Relaxed crystal structures

AcTiO3 (R-3m), relaxed in r2SCAN+U:
{"group": "R-3m", "cell": {"a": 5.78, "c": 6.758}, "sites": [["Ac", "3a", 0, 0, 0], ["Ti", "3b", 0, 0, 0.5], ["O", "9e", 0.5, 0, 0]]}

YTiO3 (Pnma), relaxed in r2SCAN+U:
{"group": "Pbnm", "cell": {"a": 5.332, "b": 5.725, "c": 7.614}, "sites": [["Y", "4c", 0.9768, 0.0749, 0.25], ["Ti", "4b", 0, 0.5, 0], ["O", "4c", 0.125, 0.4553, 0.25], ["O", "8d", 0.6903, 0.3106, 0.0585]]}

Fe5Ti3O12 (P1), relaxed in r2SCAN+U:
{"group": "P1", "cell": {"a": 10.176, "b": 5.085, "c": 5.521, "alpha": 117.04, "beta": 91.29, "gamma": 119.69}, "sites": [["Fe", "1a", 0, 0, 0], ["Fe", "1a", 0.0981, 0.4202, 0.6303], ["Fe", "1a", 0.6071, 0.4258, 0.6375], ["Fe", "1a", 0.2462, 0.9888, 0.5011], ["Fe", "1a", 0.7536, 1.0028, 0.5004], ["Ti", "1a", 0.499, -0.0001, 0.0066], ["Ti", "1a", 0.3521, 0.4125, 0.1306], ["Ti", "1a", 0.8536, 0.4222, 0.1255], ["O", "1a", 0.0409, 0.8946, 0.3204], ["O", "1a", 0.5363, 0.8771, 0.2959], ["O", "1a", 0.2109, 0.4897, 0.3111], ["O", "1a", 0.7111, 0.5068, 0.3007], ["O", "1a", 0.4094, 0.2329, 0.3126], ["O", "1a", 0.9079, 0.2335, 0.305], ["O", "1a", 0.1473, 0.9016, 0.8284], ["O", "1a", 0.6452, 0.931, 0.8401], ["O", "1a", 0.3052, 0.5348, 0.8305], ["O", "1a", 0.8079, 0.5171, 0.8196], ["O", "1a", 0.9609, 0.2231, 0.8281], ["O", "1a", 0.4461, 0.193, 0.8304]]}

Mn3TiO6 (R3), relaxed in r2SCAN+U:
{"group": "R3", "cell": {"a": 5.156, "c": 13.371}, "sites": [["Mn", "3a", 0, 0, 0.282], ["Mn", "3a", 0, 0, 0.7884], ["Mn", "3a", 0, 0, 0.506], ["Ti", "3a", 0, 0, 0.0107], ["O", "9b", 0.0659, 0.3467, 0.0805], ["O", "9b", 0.6648, 0.9389, 0.5779]]}

FeTiO3 (Cc), relaxed in r2SCAN+U:
{"group": "Cc", "cell": {"a": 8.856, "b": 5.16, "c": 5.443, "beta": 122.16}, "sites": [["Fe", "4a", 0, 0.2462, 0], ["Ti", "4a", 0.2088, 0.2449, 0.6403], ["O", "4a", 0.1236, 0.4367, 0.8329], ["O", "4a", 0.2498, 0.0687, 0.3311], ["O", "4a", 0.4432, 0.3693, 0.818]]}

Mn2TiO4 (R3m), relaxed in r2SCAN+U:
{"group": "R3m", "cell": {"a": 6.089, "c": 15.313}, "sites": [["Mn", "3a", 0, 0, 0.127], ["Mn", "9b", 0.4997, 0.5003, -0.0087], ["Ti", "3a", 0, 0, 0.8635], ["Ti", "3a", 0, 0, 0.4827], ["O", "3a", 0, 0, 0.2562], ["O", "3a", 0, 0, 0.7444], ["O", "9b", 0.1842, 0.8158, 0.0843], ["O", "9b", 0.8312, 0.1688, 0.9032]]}
